Relaxed crystal structures

GaAsO4 (C2/m), relaxed in r2SCAN+U:
{"group": "C2/m", "cell": {"a": 4.887, "b": 8.464, "c": 6.495, "beta": 96.01}, "sites": [["Ga", "4g", 0, 0.3345, 0], ["As", "4i", 0.0258, 0, 0.2914], ["O", "4i", 0.2403, 0, 0.5198], ["O", "4i", 0.3313, 0, 0.1486], ["O", "8j", -0.1311, 0.1703, 0.1769]]}
